Relaxed surfaces of Zr7C6Sn2 (P-3m1)

Miller indices refer to the conventional cell with roughly a = 3.3 Å, c = 23.8 Å. A slab's termination, or an adsorbate's site, needn't be the most stable one. Unless it was free, the lattice is the bulk crystal's, which may come from another functional.

A (0001) slab (6 C, 2 Sn and 7 Zr atoms), relaxed in r2SCAN:
15
Lattice="3.3571 0 0 -1.6786 2.9073 0 0 0 35.827" pbc="T T F"
Sn 0 1.938 7.324
Zr 0 0 9.92
C 1.679 0.969 11.076
Zr 0 1.938 12.569
C 0 0 13.837
Zr 1.679 0.969 15.235
C 0 1.938 16.557
Zr 0 0 17.914
C 1.679 0.969 19.27
Zr 0 1.938 20.592
C 0 0 21.99
Zr 1.679 0.969 23.258
C 0 1.938 24.751
Zr 0 0 25.907
Sn 1.679 0.969 28.503

A (10-12) slab (24 C, 8 Sn and 28 Zr atoms), relaxed in r2SCAN:
60
Lattice="3.3571 0 0 0 24.0934 0 0 0 30.8935" pbc="T T F"
Zr 0 7.518 7.732
C 1.679 6.268 8.202
Zr 0 4.656 9.055
C 1.679 3.211 9.529
Sn 0 9.653 9.769
Zr 0 1.682 10.233
Zr 1.679 7.025 10.424
C 1.679 0.148 10.72
C 0 5.633 11.122
Zr 0 22.735 11.367
Zr 1.679 4.043 11.759
C 1.679 21.166 11.872
Sn 0 11.524 12.218
C 0 2.53 12.325
Zr 0 19.678 12.502
Sn 1.679 8.973 12.751
Zr 1.679 0.987 12.93
C 1.679 18.077 13.018
Zr 0 6.35 13.292
C 0 23.533 13.476
Zr 0 16.642 13.638
C 1.679 5.008 13.974
Zr 1.679 22.003 14.071
C 1.679 14.961 14.156
Zr 0 3.333 14.523
C 0 20.445 14.621
Zr 0 13.615 14.663
C 1.679 1.839 15.125
Sn 1.679 10.941 15.199
Zr 1.679 18.931 15.219
Zr 0 0.251 15.674
Sn 0 8.24 15.695
C 0 17.343 15.769
Zr 1.679 5.567 16.23
C 1.679 22.83 16.273
Zr 1.679 15.849 16.371
C 0 4.221 16.738
Zr 0 21.272 16.823
C 0 14.173 16.919
Zr 1.679 2.54 17.255
C 1.679 19.742 17.417
Zr 1.679 12.831 17.601
C 0 1.105 17.875
Zr 0 18.195 17.964
Sn 0 10.208 18.142
Zr 1.679 23.598 18.391
C 1.679 16.652 18.569
Sn 1.679 7.658 18.675
C 0 22.11 19.021
Zr 0 15.139 19.135
Zr 1.679 20.54 19.527
C 1.679 13.549 19.772
C 0 19.034 20.173
Zr 0 12.157 20.47
Zr 1.679 17.499 20.66
Sn 1.679 9.529 21.124
C 0 15.971 21.365
Zr 1.679 14.526 21.839
C 0 12.914 22.691
Zr 1.679 11.663 23.161

A (10-13) slab (24 C, 8 Sn and 28 Zr atoms), relaxed in r2SCAN with the first 28 atoms held:
60
Lattice="3.3571 0 0 1.6786 24.9551 0 0 0 28.5439" pbc="T T F"
Zr 3.357 15.545 11.981
Zr 1.679 24.078 12.061
C 1.679 13.811 12.368
C 3.357 22.5 12.507
Sn 3.357 7.047 12.948
Sn 1.679 9.779 12.933
Zr 3.357 12.389 12.872
Zr 1.679 20.89 12.94
Zr 1.679 4.437 13.009
C 3.357 19.28 13.374
C 3.357 3.015 13.512
Zr 1.679 17.703 13.82
Zr 1.679 1.281 13.9
C 3.357 16.054 14.239
C 1.679 24.711 14.366
Zr 1.679 14.529 14.705
Zr 3.357 23.062 14.785
C 3.357 12.795 15.092
C 1.679 21.484 15.231
Zr 1.679 11.373 15.596
Zr 3.357 3.421 15.733
Sn 1.679 6.031 15.672
Sn 3.357 8.763 15.657
Zr 3.357 19.874 15.664
C 1.679 18.264 16.098
C 1.679 1.999 16.236
Zr 3.357 16.687 16.544
Zr 3.357 0.265 16.624
Sn 3.357 8.845 7.491
Zr 1.679 6.255 7.569
C 3.357 4.916 8.02
Zr 1.679 3.23 8.622
C 3.357 1.715 8.936
Zr 1.679 0.111 9.466
C 1.679 23.465 9.812
Sn 3.357 10.718 9.88
Sn 1.679 8.058 10.131
Zr 3.357 5.441 10.278
Zr 3.357 21.892 10.323
C 1.679 20.266 10.691
C 1.679 3.966 10.777
Zr 3.357 2.299 11.231
Zr 3.357 18.716 11.186
C 1.679 17.052 11.535
C 1.679 0.729 11.634
C 1.679 15.084 16.97
C 3.357 23.715 17.069
Zr 3.357 13.508 17.37
Zr 1.679 22.048 17.418
C 1.679 11.858 17.812
C 3.357 20.5 17.914
Zr 3.357 10.363 18.306
Zr 1.679 18.873 18.281
Sn 1.679 7.693 18.515
C 3.357 17.3 18.792
Zr 1.679 15.701 19.14
C 3.357 14.096 19.666
Zr 1.679 12.581 19.965
C 3.357 10.877 20.614
Zr 1.679 9.57 20.901
